Relaxed structures: amorphous SiO2/HfO2 with an oxide layer of 50% Nb and 50% Pm

Each slab has the added oxide between SiO2 below and HfO2 above. Learned potentials melted, quenched and relaxed it. DFT then relaxed only its middle, for up to 12 steps.

A slab (Hf24Nb4O112Pm4Si24), relaxed in r2SCAN:
168
Lattice="10.5 0 0 0 10.5 0 0 0 30" pbc="T T F"
O 6.931 1.698 5.411
O 6.355 4.455 5.641
O 7.755 9.486 5.635
O 8.863 3.273 5.76
O 6.727 7.056 5.91
O 9.401 7.14 5.998
Si 7.271 3.165 6.055
Si 6.895 0.259 6.213
O 0.881 2.665 6.248
O 5.298 10.439 6.215
O 4.234 6.1 6.325
Si 8.002 7.991 6.297
Si 5.842 5.8 6.456
O 1.516 6.285 6.464
O 3.029 1.208 6.833
Si 10.006 3.238 6.897
O 3.01 3.944 6.855
Si 2.876 5.554 7.049
Si 10.464 6.344 7.004
Si 2.219 2.569 7.167
O 10.113 4.796 7.343
Si 4.367 0.51 7.418
O 7.133 3.147 7.668
O 7.339 0.576 7.771
O 8.03 8.326 7.882
O 6.109 5.636 8.043
O 9.803 2.257 8.216
O 5.075 1.674 8.321
O 10.271 7.116 8.428
O 4.183 9.731 8.38
Si 6.678 1.872 8.538
O 2.779 5.827 8.649
O 1.797 2.549 8.747
Si 8.895 7.682 9.086
Si 0.469 1.711 9.302
Si 6.231 6.373 9.456
O 5.244 7.659 9.517
O 1.18 0.246 9.622
O 7.829 6.611 9.722
Si 4.73 9.174 9.806
O 7.35 2.032 9.986
O 8.84 8.969 10.096
Si 2.703 5.55 10.252
O 6.129 9.82 10.41
O 5.7 5.344 10.536
O 10.062 1.92 10.624
O 1.071 8.317 10.628
O 1.131 5.629 10.681
O 3.42 9.505 10.733
O 3.453 4.168 10.76
Si 1.789 9.771 10.811
Si 7.606 9.479 11.047
Si 8.519 1.819 11.112
O 3.336 6.68 11.275
Si 0.719 6.994 11.476
Si 4.838 4.487 11.578
O 8.169 0.342 11.736
O 9.648 6.875 11.767
O 5.88 3.372 12.115
O 8.424 3.005 12.195
O 7.427 8.287 12.165
O 1.432 10.322 12.284
O 7.513 5.527 12.393
Si 8.263 6.93 12.611
Si 7.265 3.963 12.784
O 1.44 7.063 12.949
O 4.508 5.217 13.003
Nb 3.382 6.714 13.285
Si 0.642 0.122 13.692
O 10.406 1.519 13.709
O 4.029 8.383 13.799
O 10.102 9.354 14.005
O 8.568 7.195 14.171
O 7.367 3.855 14.371
O 6.281 9.461 14.734
Nb 8.262 9.269 14.845
O 1.742 0.094 14.93
O 2.702 5.958 14.893
O 2.621 2.845 14.98
O 5.622 6.84 15.03
Pm 0.281 7.01 15.034
Si 5.109 8.348 15.09
O 8.356 0.55 15.294
Pm 9.474 2.788 15.276
O 0.387 4.736 15.374
Nb 2.215 4.287 15.93
Pm 6.22 4.961 16.081
O 4.142 1.163 16.319
Nb 2.345 1.058 16.43
Pm 6.349 0.927 16.454
O 8.262 8.522 16.452
O 4.42 8.758 16.471
O 0.918 8.206 16.592
O 0.944 2.503 16.701
O 7.636 2.947 16.723
O 4.256 4.087 16.658
O 2.078 4.723 17.887
O 2.118 10.328 17.876
O 6.33 9.875 18.187
O 9.58 4.471 18.349
O 6.188 7.239 18.313
O 6.24 4.546 18.368
O 9.588 7.227 18.449
O 9.597 9.765 18.384
O 6.021 1.996 18.475
O 9.577 1.971 18.538
O 2.702 2.214 18.455
O 2.718 7.538 18.527
Hf 4.533 8.459 18.468
Hf 0.789 8.552 18.489
Hf 4.433 3.338 18.59
Hf 0.737 3.28 18.714
Hf 7.966 8.553 18.67
Hf 7.925 3.275 18.758
O 4.276 10.023 19.747
Hf 2.584 0.715 19.897
O 4.219 4.815 19.886
Hf 6.149 5.937 19.927
Hf 9.63 5.871 19.923
Hf 2.537 6.033 19.882
Hf 6.11 0.611 19.963
Hf 9.647 0.555 19.954
O 0.915 4.759 20.149
O 0.961 10.004 20.113
O 7.881 4.767 20.221
O 7.851 9.962 20.195
O 0.853 7.28 20.328
O 4.486 7.293 20.344
O 7.829 7.287 20.348
O 0.896 2.035 20.366
O 4.381 2.018 20.401
O 7.787 1.991 20.383
O 2.619 0.883 22.039
O 6.122 0.884 22.038
O 9.617 0.877 22.036
O 2.613 6.132 22.037
O 6.12 6.134 22.034
O 9.622 6.127 22.035
O 2.62 3.408 22.227
O 6.119 3.41 22.225
O 9.619 3.403 22.231
O 2.619 8.658 22.228
O 6.119 8.66 22.226
O 9.621 8.655 22.227
Hf 0.869 2.289 22.519
Hf 4.369 2.293 22.52
Hf 7.868 2.29 22.521
Hf 0.868 7.538 22.521
Hf 4.367 7.544 22.517
Hf 7.868 7.542 22.515
Hf 2.619 4.876 23.619
Hf 6.119 4.877 23.616
Hf 9.619 4.875 23.619
Hf 2.619 10.125 23.62
Hf 6.12 10.126 23.619
Hf 9.619 10.124 23.619
O 0.867 0.915 23.991
O 4.369 0.918 23.99
O 7.87 0.917 23.995
O 0.87 3.724 24.045
O 4.37 3.727 24.045
O 7.866 3.727 24.045
O 0.866 6.166 23.995
O 4.367 6.168 23.987
O 7.868 6.168 23.987
O 0.87 8.974 24.047
O 4.37 8.976 24.047
O 7.868 8.976 24.042

A slab (Hf24Nb4O112Pm4Si24), relaxed in r2SCAN:
168
Lattice="10.5 0 0 0 10.5 0 0 0 30" pbc="T T F"
O 0.493 5.216 5.307
O 2.573 7.153 5.494
O 10.473 7.84 5.749
O 10.097 2.412 5.91
Si 1.056 6.641 5.932
O 5.292 7.533 6.014
O 3.752 9.564 6.047
O 7.954 8.522 6.16
Si 0.107 3.94 6.299
Si 3.743 7.962 6.347
O 7.368 5.939 6.374
O 5.491 1.182 6.513
Si 6.806 7.455 6.63
O 10.063 10.273 6.637
Si 9.496 8.738 6.702
O 2.925 1.389 6.785
Si 4.159 0.345 6.939
O 8.011 1.134 7.047
Si 9.605 1.288 7.018
O 1.523 3.655 7.003
O 6.892 3.44 7.167
O 9.396 4.462 7.236
Si 6.64 1.864 7.444
Si 7.82 4.749 7.4
O 1.114 6.364 7.524
Si 2.595 2.684 7.676
O 3.295 7.754 7.911
O 3.906 3.559 7.995
O 6.683 7.696 8.242
O 9.544 8.254 8.263
O 10.08 1.79 8.512
O 5.128 5.672 8.463
O 4.412 10.347 8.475
Si 2.109 6.927 8.656
O 7.615 5.301 8.918
O 6.284 1.548 9.009
O 2.072 2.208 9.112
Si 4.027 4.717 9.116
Si 6.416 6.373 9.126
O 2.733 5.633 9.381
Si 5.249 0.499 9.683
Si 0.556 2.426 9.674
O 1.222 7.719 9.717
Si 10.18 8.22 9.776
O 0.528 3.907 10.366
O 4.404 3.951 10.457
O 4.179 1.257 10.599
O 10.413 9.579 10.638
O 6.062 6.566 10.696
O 9.177 7.317 10.672
O 5.962 9.913 10.683
O 0.178 1.545 10.943
Si 0.592 0.174 11.611
O 2.177 0.224 11.931
Si 0.923 4.379 11.922
Si 3.926 4.052 11.992
O 2.508 4.841 12.049
Si 3.566 1.067 12.078
Si 9.197 6.6 12.139
O 0.003 5.677 12.21
O 7.225 1.05 12.265
Si 6.199 6.069 12.255
Si 6.105 10.314 12.263
O 7.821 5.771 12.397
O 5.247 4.749 12.646
O 3.598 2.589 12.664
O 4.65 0.165 12.884
O 10.305 0.159 13.049
O 0.674 3.287 13.056
O 5.718 7.139 13.307
O 9.408 7.745 13.31
O 6.905 9.442 13.371
Nb 8.432 0.261 13.523
O 8.587 1.585 14.672
O 2.359 0.752 14.759
Pm 0.383 2.137 14.859
O 8.714 9.553 15.138
Nb 9.652 7.597 15.23
O 8.392 6.28 15.442
O 0.874 7.002 15.441
Pm 5.725 7.53 15.436
O 3.816 6.201 15.812
O 9.627 3.845 15.894
O 3.939 9.062 16.004
O 6.716 3.179 16.091
Nb 3.008 0.437 16.401
Nb 8.004 4.468 16.382
Hf 2.576 7.64 16.404
Pm 4.452 4.127 16.61
O 4.373 1.7 16.672
Si 8.342 9.583 16.757
O 1.558 1.876 16.878
O 6.315 5.661 16.868
O 6.844 8.972 16.917
O 1.573 9.356 16.939
O 9.46 8.418 17.001
O 8.333 0.37 17.707
Pm 6.613 1.927 18.18
O 8.078 4.199 18.274
O 2.608 7.158 18.368
O 2.765 4.01 18.465
O 2.76 0.348 18.604
O 5.38 3.907 18.689
O 5.463 0.113 18.795
O 0.204 3.841 18.801
O 5.243 7.291 18.765
O 7.804 7.255 18.81
O 0.217 0.379 18.891
Hf 1.405 2.107 18.88
O 0.215 7.251 18.904
Hf 6.588 5.636 19.034
Hf 6.489 8.886 19.021
Hf 1.298 9.141 18.966
Hf 1.365 5.525 19.148
O 8.109 2.059 19.97
Hf 4.046 0.371 20.221
Hf 4.02 3.779 20.235
Hf 9.214 3.782 20.213
O 8.047 9.271 20.24
Hf 9.264 0.413 20.263
Hf 3.898 7.31 20.278
Hf 9.215 7.317 20.252
O 2.781 9.013 20.334
O 2.788 2.136 20.359
O 8.047 5.452 20.492
O 2.767 5.583 20.54
O 0.058 2.116 20.732
O 5.26 2.073 20.668
O 0.056 5.537 20.731
O 5.304 5.573 20.695
O 5.282 8.982 20.738
O 0.022 9.062 20.703
O 4.14 0.316 22.368
O 9.391 0.313 22.364
O 4.14 3.82 22.371
O 9.392 3.815 22.36
O 4.14 7.316 22.371
O 9.389 7.314 22.361
O 1.42 0.313 22.568
O 6.67 0.312 22.555
O 1.421 3.811 22.565
O 6.67 3.813 22.556
O 1.421 7.314 22.566
O 6.667 7.31 22.563
Hf 0.307 2.062 22.85
Hf 5.555 2.062 22.846
Hf 0.308 5.562 22.846
Hf 0.307 9.062 22.849
Hf 5.555 9.062 22.848
Hf 5.553 5.56 22.854
Hf 8.141 0.31 23.947
Hf 8.143 3.81 23.945
Hf 8.144 7.309 23.947
Hf 2.894 0.312 23.956
Hf 2.893 3.812 23.957
Hf 2.893 7.313 23.958
O 4.19 2.066 24.323
O 9.438 2.065 24.32
O 4.19 5.563 24.332
O 9.439 5.56 24.318
O 4.192 9.065 24.327
O 9.44 9.059 24.321
O 1.748 2.063 24.382
O 6.997 2.06 24.369
O 1.747 5.563 24.377
O 6.998 5.558 24.375
O 1.749 9.063 24.381
O 6.998 9.063 24.37

A slab (Hf24Nb4O112Pm4Si24), relaxed in r2SCAN:
168
Lattice="10.5 0 0 0 10.5 0 0 0 30" pbc="T T F"
O 1.396 0.926 5.418
O 4.021 1.155 5.46
O 2.792 8.955 5.465
O 6.609 2.054 5.614
O 0.823 3.657 5.724
Si 2.76 0.124 5.879
O 9.337 1.757 5.866
O 4.261 6.503 5.915
O 4.731 3.863 5.989
Si 0.438 2.083 6.109
Si 5.057 2.26 6.146
O 1.676 6.366 6.313
Si 2.963 7.455 6.296
O 9.622 5.495 6.525
Si 7.914 2.068 6.619
Si 0.707 5.04 6.662
Si 5.08 5.308 6.714
O 6.716 5.609 6.726
O 8.079 3.522 7.323
Si 8.201 5.135 7.295
O 2.84 0.066 7.498
O 0.707 1.94 7.691
O 7.493 1.018 7.809
O 5.08 1.998 7.759
O 3.342 8.028 7.773
O 5.368 9.921 8.073
O 1.086 4.467 8.175
O 4.499 5.243 8.243
Si 3.788 9.513 8.266
Si 6.01 0.874 8.488
O 8.447 5.785 8.752
Si 0.792 3.009 8.893
Si 4.776 5.556 9.78
O 3.456 9.771 9.809
O 2.056 2.697 9.913
O 10.015 2.957 9.932
O 5.852 0.972 10.076
O 6.327 5.237 10.162
Si 7.732 6.031 10.168
O 4.436 7.064 10.252
O 7.536 7.623 10.396
O 3.691 4.64 10.471
O 8.206 1.332 10.803
Si 2.675 3.601 11.122
O 9.452 9.278 11.211
Si 6.823 0.75 11.339
Si 9.459 2.216 11.279
Si 3.049 9.859 11.347
O 8.719 5.557 11.385
O 1.481 9.525 11.421
Si 8.063 8.566 11.596
O 1.392 4.377 11.803
Si 3.891 7.23 11.783
O 6.962 9.714 11.836
O 0.021 1.158 11.904
O 2.31 6.826 11.905
O 3.305 0.751 12.087
Si 0.115 10.036 12.056
O 3.947 8.787 12.158
O 3.595 3.159 12.382
O 8.875 3.149 12.485
O 6.211 1.567 12.583
O 4.737 6.301 12.744
Si 1.625 5.669 12.768
Si 9.039 6.143 12.859
O 8.341 7.608 12.917
O 6.337 4.162 13.221
O 0.126 6.178 13.25
Nb 4.477 1.607 13.354
Si 7.801 3.683 13.599
O 10.475 9.564 13.595
Hf 4.598 4.793 14.024
O 2.445 5.232 14.101
O 8.519 5.159 14.078
O 4.68 0.092 14.491
O 4.348 2.831 14.713
O 7.837 2.73 14.887
Nb 0.125 8.698 15.308
O 5.132 5.954 15.541
O 1.597 7.645 15.482
Pm 0.328 4.533 15.685
O 0.928 2.409 15.835
Si 4.64 0.073 16.127
O 9.172 7.8 16.097
O 3.042 0.391 16.398
O 0.359 10.086 16.421
O 5.743 1.204 16.611
Pm 7.327 6.106 16.617
Nb 7.317 2.295 16.709
Pm 3.33 6.736 16.675
O 5.031 9.174 16.819
O 8.601 1.099 17.048
O 6.152 4.004 17.008
O 8.937 4.366 16.963
O 1.958 4.992 17.036
Nb 1.625 1.397 17.169
O 2.888 2.443 18.084
O 7.053 7.815 18.3
Pm 9.113 9.404 18.274
O 0.326 2.864 18.605
O 0.823 0.355 18.711
O 7.438 2.733 18.739
O 3.605 7.849 18.68
O 0.589 8.135 18.707
O 3.941 5.177 18.764
O 7.39 5.362 18.873
Hf 5.545 9.231 18.897
O 7.129 10.442 18.877
Hf 5.72 4.141 18.976
Hf 1.983 4.179 18.972
O 0.262 5.385 18.969
O 3.81 10.434 18.976
Hf 9.142 4.109 19.097
Hf 2.138 9.213 19.346
O 5.349 2.579 20.125
O 9.009 7.921 20.227
Hf 7.371 1.304 20.316
Hf 7.344 6.829 20.305
Hf 0.253 6.851 20.337
Hf 3.764 1.39 20.37
Hf 0.318 1.559 20.359
Hf 3.844 6.611 20.361
O 5.546 7.889 20.444
O 2.123 2.655 20.5
O 9.146 0.187 20.64
O 9.119 2.693 20.565
O 2.156 5.347 20.715
O 5.581 0.136 20.836
O 5.603 5.347 20.757
O 9.036 5.42 20.803
O 2.115 7.863 20.79
O 2.031 0.095 20.874
O 0.331 1.27 22.449
O 0.335 6.521 22.449
O 3.84 1.27 22.451
O 7.33 1.27 22.452
O 3.838 6.519 22.451
O 7.332 6.521 22.451
O 0.335 3.99 22.639
O 3.837 3.989 22.64
O 7.339 3.99 22.642
O 3.834 9.241 22.65
O 0.331 9.241 22.653
O 7.329 9.239 22.651
Hf 2.086 5.104 22.927
Hf 5.587 5.107 22.927
Hf 9.086 5.105 22.929
Hf 2.082 10.352 22.934
Hf 5.582 10.357 22.939
Hf 9.079 10.353 22.936
Hf 0.333 2.517 24.033
Hf 3.835 2.518 24.034
Hf 7.335 2.519 24.036
Hf 0.331 7.764 24.039
Hf 3.833 7.765 24.039
Hf 7.329 7.764 24.04
O 2.083 1.218 24.406
O 5.583 1.222 24.415
O 9.08 1.219 24.408
O 2.082 6.465 24.405
O 5.584 6.467 24.409
O 9.083 6.467 24.407
O 2.084 3.66 24.452
O 5.585 3.665 24.454
O 9.087 3.663 24.458
O 2.082 8.908 24.462
O 5.58 8.911 24.468
O 9.079 8.909 24.463

A slab (Hf24Nb4O112Pm4Si24), relaxed in r2SCAN:
168
Lattice="10.5 0 0 0 10.5 0 0 0 30" pbc="T T F"
O 1.267 0.123 5.449
O 6.557 0.323 5.643
O 2.345 2.781 5.621
O 0.49 7.967 5.553
O 9.202 10.196 5.689
O 3.813 0.568 5.761
O 9.549 5.747 5.941
O 5.148 8.707 6.05
Si 0.176 9.542 6.021
Si 2.338 1.19 6.078
O 1.743 5.409 6.106
O 7.135 4.186 6.267
O 4.388 4.452 6.334
Si 0.481 6.482 6.339
Si 5.132 10.328 6.306
O 7.004 6.656 6.362
Si 2.765 4.144 6.476
Si 8.097 5.47 6.642
Si 7.849 10.387 6.574
Si 6.256 7.944 6.981
Si 5.749 4.013 7.157
O 7.51 8.94 7.245
O 0.181 9.492 7.635
O 1.971 1.234 7.662
O 5.652 2.505 7.711
O 7.8 0.941 7.835
O 5.297 0.058 7.932
O 0.517 6.892 7.913
O 2.685 3.723 8.046
O 8.501 5.274 8.217
O 5.387 7.601 8.311
Si 6.307 1.23 8.483
O 5.978 4.854 8.548
Si 0.326 8.301 8.703
Si 2.272 2.344 8.791
Si 7.327 5.311 9.384
O 1.018 3.029 9.635
O 9.524 8.091 9.624
O 1.579 8.583 9.68
Si 5.525 7.556 9.898
O 3.169 1.665 9.954
O 6.521 0.932 10.063
O 6.924 6.743 10.06
O 4.24 6.735 10.408
O 5.594 8.997 10.632
O 7.894 4.512 10.68
Si 1.226 3.811 11.062
O 2.348 5.027 11.118
Si 6.645 10.153 11.121
Si 9.151 8.171 11.202
Si 1.531 8.856 11.266
O 8.053 9.344 11.284
Si 2.653 1.33 11.491
O 10.375 4.522 11.531
O 1.935 10.373 11.54
Si 3.263 6.286 11.592
Si 8.883 5.059 11.882
O 8.885 6.707 11.852
O 0.053 8.656 11.944
O 1.7 2.556 11.996
O 2.361 7.634 12
O 3.901 1.22 12.438
O 6.357 0.32 12.547
O 4.147 5.991 12.903
O 5.189 3.559 13.05
O 8.521 4.479 13.339
Nb 5.415 1.702 13.495
Si 4.492 4.754 13.915
O 3.059 4.115 14.375
Pm 1.226 7.779 14.407
O 8.46 10.151 14.414
O 6.997 2.305 14.473
O 2.945 9.389 14.664
O 10.055 6.136 14.788
O 4.687 1.324 15.136
O 9.709 2.375 15.067
Nb 9.426 4.487 15.1
O 5.382 5.193 15.206
Nb 8.267 1.11 15.317
O 2.331 6.316 15.551
O 5.662 9.173 15.613
Si 2.339 4.746 15.72
O 0.304 9.076 15.827
O 0.832 4.075 15.851
Nb 3.986 9.829 16.061
O 8.249 4.527 16.53
Pm 5.627 3.013 16.644
Pm 5.878 7.143 16.559
Pm 0.856 1.893 16.725
O 2.859 0.786 16.944
O 7.077 1.208 16.877
O 3.21 4.1 16.919
O 8.339 8.209 16.911
Si 9.641 9.19 16.883
O 9.422 0.369 16.979
O 3.757 8.157 17.021
O 9.602 2.755 18.406
O 10.169 8.95 18.417
O 4.791 10.145 18.442
O 4.469 6.045 18.523
O 4.414 2.661 18.646
O 6.986 2.958 18.639
O 7.058 6.276 18.554
Hf 8.182 1.14 18.687
O 1.803 2.598 18.725
O 1.902 6.101 18.743
O 9.624 6.138 18.701
Hf 8.464 4.49 18.882
Hf 3.116 7.754 18.905
O 2.167 9.601 18.917
O 7.497 9.707 18.946
Hf 3.251 0.882 19.043
Hf 3.147 4.412 18.991
Hf 8.465 7.836 19.067
O 9.889 0.767 19.942
Hf 5.841 9.768 20.141
Hf 0.433 2.579 20.213
Hf 0.491 6.127 20.245
Hf 5.767 6.183 20.189
O 4.655 8.008 20.178
Hf 0.592 9.571 20.207
Hf 5.717 2.724 20.279
O 9.834 4.322 20.408
O 7.159 1.122 20.55
O 4.584 4.452 20.48
O 4.62 0.957 20.593
O 7.17 4.531 20.605
O 9.845 7.896 20.596
O 1.842 0.925 20.692
O 1.858 4.364 20.65
O 1.882 7.812 20.671
O 7.108 7.842 20.671
O 0.735 2.67 22.33
O 5.981 2.675 22.335
O 0.726 6.174 22.334
O 5.978 6.169 22.32
O 0.728 9.664 22.336
O 5.981 9.665 22.329
O 3.259 2.668 22.529
O 8.508 2.672 22.523
O 3.252 6.169 22.522
O 8.506 6.172 22.533
O 3.256 9.667 22.523
O 8.507 9.673 22.536
Hf 2.144 0.918 22.815
Hf 7.395 0.922 22.819
Hf 2.143 4.419 22.813
Hf 7.391 4.422 22.814
Hf 2.138 7.919 22.817
Hf 7.394 7.921 22.814
Hf 4.727 2.669 23.918
Hf 9.978 2.671 23.912
Hf 4.729 6.168 23.905
Hf 9.977 6.171 23.921
Hf 4.727 9.666 23.911
Hf 9.979 9.67 23.923
O 0.772 0.921 24.285
O 3.581 0.917 24.342
O 6.02 0.918 24.287
O 8.832 0.927 24.347
O 0.771 4.422 24.285
O 3.58 4.42 24.339
O 6.021 4.426 24.286
O 8.83 4.419 24.343
O 0.771 7.921 24.295
O 3.58 7.919 24.338
O 6.02 7.915 24.282
O 8.829 7.922 24.348

A slab (Hf24Nb4O112Pm4Si24), relaxed in r2SCAN:
168
Lattice="10.5 0 0 0 10.5 0 0 0 30" pbc="T T F"
O 7.506 3.908 5.318
O 5.923 6.235 5.508
O 10.264 2.8 5.595
Si 8.931 3.667 6.104
Si 6.281 4.722 6.079
O 3.517 6.931 6.137
O 5.306 8.948 6.15
O 1.143 0.468 6.226
O 2.437 2.69 6.232
O 4.933 3.802 6.151
O 4.754 1.205 6.443
O 9.44 5.187 6.414
Si 5.055 7.336 6.373
Si 0.943 2.064 6.511
O 1.452 8.335 6.632
Si 3.985 2.627 6.78
O 1.377 5.684 6.957
Si 2.263 7.018 7.14
Si 4.836 10.209 7.108
Si 1.723 9.815 7.21
O 8.547 2.899 7.487
O 3.308 9.922 7.536
O 6.855 5.044 7.569
Si 10.419 5.594 7.635
O 5.298 7.05 7.961
O 0.447 2.175 8.081
O 3.798 2.827 8.385
O 10.167 6.987 8.412
O 5.816 10.239 8.414
Si 6.586 6.3 8.553
O 7.691 7.498 8.618
O 1.031 9.946 8.632
Si 9.658 3 8.666
O 2.628 7.058 8.72
O 10.247 4.505 8.818
Si 9.003 7.433 9.663
Si 3.751 2.529 9.95
Si 5.738 0.085 9.979
O 9.248 2.278 10.017
O 6.222 5.669 10.016
Si 0.825 9.509 10.116
O 9.866 8.81 10.229
O 4.602 1.192 10.281
Si 2.431 7.051 10.321
O 7.213 0.623 10.416
O 2.231 2.323 10.48
O 6.897 3.216 10.517
O 9.213 6.161 10.653
O 1.983 8.58 10.684
Si 7.888 2.02 10.835
O 4.378 3.771 10.781
O 5.416 9.309 10.904
Si 5.911 4.422 11
O 1.357 6.03 10.951
O 3.804 6.799 11.138
O 7.787 8.107 11.084
O 0.727 0.252 11.196
Si 1.552 1.588 11.752
Si 6.479 8.529 11.868
Nb 10.354 5.868 12.187
O 8.425 1.807 12.363
O 0.462 2.481 12.509
O 9.201 4.364 12.643
O 5.952 4.571 12.574
Pm 9.366 9.533 12.576
Si 4.001 7.128 12.718
O 2.75 1.289 12.807
O 5.573 7.556 12.839
O 9.938 7.427 12.957
O 7.095 9.525 13.035
Si 9.492 2.859 13.082
O 3.049 8.293 13.255
Pm 4.378 3.406 13.637
O 3.604 5.835 13.633
O 1.05 5.353 13.702
O 0.583 9.996 14.021
Hf 2.719 10.087 13.984
O 4.74 10.352 14.458
O 9.309 2.566 14.644
Si 2.311 5.534 14.69
Nb 6.393 9.131 14.921
O 2.877 4.104 15.217
O 7.297 7.464 15.213
O 5.093 2.577 15.618
O 7.614 10.148 15.683
O 2.075 6.53 15.941
O 2.426 10.382 15.885
O 5.118 5.393 15.991
O 8.879 4.815 16.194
O 5.091 8.658 16.305
Pm 0.232 9.993 16.327
Nb 9.2 3.013 16.517
O 10.008 7.771 16.472
O 0.284 1.96 16.736
Hf 8.366 6.672 16.699
Pm 4.348 0.543 16.787
Nb 4.419 3.888 16.873
O 7.741 1.97 17.032
O 3.038 2.561 17.291
Hf 5.07 6.944 17.377
Hf 0.971 6.82 17.648
O 1.465 8.754 17.925
O 6.89 6.759 17.988
O 5.76 3.454 18.213
O 3.883 5.373 18.24
O 6.341 0.03 18.285
O 9.151 0.095 18.349
Si 7.728 0.901 18.253
Hf 1.291 2.83 18.33
O 1.358 4.811 18.251
O 9.655 3.465 18.457
O 9.622 6.336 18.56
O 2.998 0.265 18.846
O 4.28 8.004 18.843
Hf 2.667 8.77 19.545
O 1.864 6.908 19.649
O 7.56 1.64 19.736
O 2.791 3.072 19.739
O 0.736 1.563 19.907
Hf 9.683 4.898 19.897
Hf 2.797 5.118 19.996
Hf 6.157 3.388 20.102
Hf 9.874 0.162 20.311
Hf 6.129 10.476 20.344
Hf 2.994 1.283 20.493
O 5.003 1.715 20.453
O 7.925 4.291 20.665
O 0.949 9.555 20.738
O 0.902 4.46 20.776
O 4.621 4.488 20.777
O 4.305 9.723 20.819
O 7.983 9.734 20.782
O 2.723 0.424 22.418
O 6.223 0.428 22.418
O 9.724 0.423 22.419
O 2.722 5.671 22.402
O 6.219 5.675 22.401
O 9.726 5.672 22.405
O 2.723 3.142 22.602
O 6.224 3.146 22.605
O 9.727 3.142 22.6
O 2.722 8.397 22.609
O 6.224 8.4 22.612
O 9.722 8.396 22.609
Hf 0.975 4.258 22.884
Hf 4.473 4.258 22.883
Hf 7.976 4.258 22.881
Hf 0.973 9.511 22.901
Hf 4.473 9.51 22.9
Hf 7.974 9.512 22.902
Hf 2.723 1.674 24
Hf 6.225 1.676 24
Hf 9.725 1.676 23.999
Hf 2.722 6.917 23.991
Hf 6.222 6.918 23.991
Hf 9.722 6.92 23.992
O 0.976 0.377 24.377
O 4.474 0.376 24.375
O 7.974 0.378 24.377
O 0.973 2.82 24.418
O 4.472 2.819 24.416
O 7.976 2.821 24.415
O 0.976 5.622 24.36
O 4.471 5.621 24.359
O 7.971 5.623 24.355
O 0.971 8.064 24.422
O 4.471 8.062 24.42
O 7.973 8.064 24.424
